Relaxed crystal structures

BeAlF5 (Pnma), relaxed in r2SCAN:
{"group": "Pnma", "cell": {"a": 6.955, "b": 6.121, "c": 7.069}, "sites": [["Al", "4c", 0.1244, 0.25, 0.2514], ["Be", "4c", 0.874, 0.25, 0.8748], ["F", "4c", 0.6936, 0.25, 1.0039], ["F", "4c", 0.0556, 0.25, 1.0041], ["F", "8d", 0.1249, 0.5443, 0.2509], ["F", "4c", 0.3744, 0.25, 0.1814]]}
